Relaxed crystal structures

Sr3In4Pb (Cmcm), relaxed in r2SCAN+rVV10:
{"group": "Cmcm", "cell": {"a": 5.094, "b": 11.803, "c": 16.51}, "sites": [["Sr", "4c", 0, 0.1366, 0.25], ["Sr", "8f", 0, 0.4075, 0.108], ["In", "8f", 0, 0.1148, 0.0349], ["In", "8f", 0, 0.294, 0.5969], ["Pb", "4c", 0, 0.8446, 0.25]]}

SrPb (Cmcm), relaxed in r2SCAN+rVV10:
{"group": "Cmcm", "cell": {"a": 5.08, "b": 12.176, "c": 4.631}, "sites": [["Sr", "4c", 0, 0.1331, 0.25], ["Pb", "4c", 0, 0.4153, 0.25]]}

SrAgPb (P63/mmc), relaxed in r2SCAN+rVV10:
{"group": "P6_3/mmc", "cell": {"a": 4.998, "c": 7.745}, "sites": [["Sr", "2a", 0, 0, 0], ["Ag", "2c", "1/3", "2/3", 0.25], ["Pb", "2d", "1/3", "2/3", 0.75]]}

In10Pb3Te3 (P4/mmm), relaxed in r2SCAN+rVV10:
{"group": "P4/mmm", "cell": {"a": 4.522, "c": 22.872}, "sites": [["Pb", "1a", 0, 0, 0], ["Te", "1c", 0.5, 0.5, 0], ["Te", "2g", 0, 0, 0.1399], ["Pb", "2h", 0.5, 0.5, 0.1433], ["In", "2g", 0, 0, 0.2756], ["In", "2h", 0.5, 0.5, 0.2872], ["In", "4i", 0, 0.5, 0.3902], ["In", "1b", 0, 0, 0.5], ["In", "1d", 0.5, 0.5, 0.5]]}

Sr3In8Pb2Te3 (P4/mmm), relaxed in r2SCAN+rVV10:
{"group": "P4/mmm", "cell": {"a": 4.638, "c": 23.305}, "sites": [["Sr", "1a", 0, 0, 0], ["Te", "1c", 0.5, 0.5, 0], ["Te", "2g", 0, 0, 0.1431], ["Sr", "2h", 0.5, 0.5, 0.1435], ["In", "2g", 0, 0, 0.2846], ["Pb", "2h", 0.5, 0.5, 0.2992], ["In", "4i", 0, 0.5, 0.398], ["In", "1b", 0, 0, 0.5], ["In", "1d", 0.5, 0.5, 0.5]]}

In3Pb (Pm-3m), relaxed in r2SCAN+rVV10:
{"group": "Pm-3m", "cell": {"a": 4.765}, "sites": [["Pb", "1a", 0, 0, 0], ["In", "3c", 0, 0.5, 0.5]]}

SrIn4PbTe2 (Cmcm), relaxed in r2SCAN+rVV10:
{"group": "Cmcm", "cell": {"a": 4.614, "b": 47.689, "c": 4.526}, "sites": [["In", "4c", 0, 0.9757, 0.25], ["In", "4c", 0, 0.5272, 0.25], ["In", "4c", 0, 0.0812, 0.25], ["In", "4c", 0, 0.4257, 0.25], ["Te", "4c", 0, 0.1459, 0.25], ["Pb", "4c", 0, 0.357, 0.25], ["Sr", "4c", 0, 0.2155, 0.25], ["Te", "4c", 0, 0.2862, 0.25]]}

Sr2Pb3In6Te5 (P4/mmm), relaxed in r2SCAN+rVV10:
{"group": "P4/mmm", "cell": {"a": 4.576, "c": 24.664}, "sites": [["Te", "1a", 0, 0, 0], ["Pb", "1c", 0.5, 0.5, 0], ["Sr", "2g", 0, 0, 0.1333], ["Te", "2h", 0.5, 0.5, 0.1348], ["Te", "2g", 0, 0, 0.2673], ["Pb", "2h", 0.5, 0.5, 0.2693], ["In", "2g", 0, 0, 0.3949], ["In", "2h", 0.5, 0.5, 0.4029], ["In", "2e", 0, 0.5, 0.5]]}

Rh3InPb2 (P6/mmm), relaxed in r2SCAN+rVV10:
{"group": "P6/mmm", "cell": {"a": 5.645, "c": 4.408}, "sites": [["In", "1a", 0, 0, 0], ["Pb", "2d", "1/3", "2/3", 0.5], ["Rh", "3f", 0.5, 0, 0]]}

Rh3InPb2 (P-6m2), relaxed in r2SCAN+rVV10:
{"group": "P-6m2", "cell": {"a": 5.659, "c": 4.37}, "sites": [["Pb", "1a", 0, 0, 0], ["In", "1d", "1/3", "2/3", 0.5], ["Pb", "1f", "2/3", "1/3", 0.5], ["Rh", "3j", 0.4984, 0.5016, 0]]}

Rh3InPb2 (P-6m2), relaxed in PBEsol:
{"group": "P-6m2", "cell": {"a": 5.642, "c": 4.379}, "sites": [["Pb", "1a", 0, 0, 0], ["In", "1d", "1/3", "2/3", 0.5], ["Pb", "1f", "2/3", "1/3", 0.5], ["Rh", "3j", 0.4984, 0.5016, 0]]}

Rh3InPb2 (P6/mmm), relaxed in r2SCAN+rVV10:
{"group": "P6/mmm", "cell": {"a": 5.663, "c": 8.734}, "sites": [["In", "2c", "1/3", "2/3", 0], ["Pb", "2d", "1/3", "2/3", 0.5], ["Pb", "2e", 0, 0, 0.2391], ["Rh", "6i", 0.5, 0, 0.2484]]}

Rh3InPb2 (P63/mmc), relaxed in r2SCAN+rVV10:
{"group": "P6_3/mmc", "cell": {"a": 5.661, "c": 8.739}, "sites": [["Pb", "2a", 0, 0, 0], ["In", "2c", "1/3", "2/3", 0.25], ["Pb", "2d", "1/3", "2/3", 0.75], ["Rh", "6g", 0.5, 0, 0]]}

In10Pb3Te3 (I4/mmm), relaxed in r2SCAN+rVV10:
{"group": "I4/mmm", "cell": {"a": 4.547, "c": 45.3}, "sites": [["Pb", "2a", 0, 0, 0], ["Te", "2b", 0, 0, 0.5], ["Te", "4e", 0, 0, 0.0706], ["Pb", "4e", 0, 0, 0.4276], ["In", "4e", 0, 0, 0.1387], ["In", "4e", 0, 0, 0.3545], ["In", "8g", 0, 0.5, 0.1959], ["In", "4e", 0, 0, 0.247]]}

In10Pb3Te3 (P4/mmm), relaxed in r2SCAN+rVV10:
{"group": "P4/mmm", "cell": {"a": 4.53, "c": 22.575}, "sites": [["Pb", "1a", 0, 0, 0], ["Te", "1c", 0.5, 0.5, 0], ["Te", "2g", 0, 0, 0.1412], ["Pb", "2h", 0.5, 0.5, 0.143], ["In", "4i", 0, 0.5, 0.279], ["In", "2g", 0, 0, 0.3887], ["In", "2h", 0.5, 0.5, 0.3909], ["In", "2e", 0, 0.5, 0.5]]}
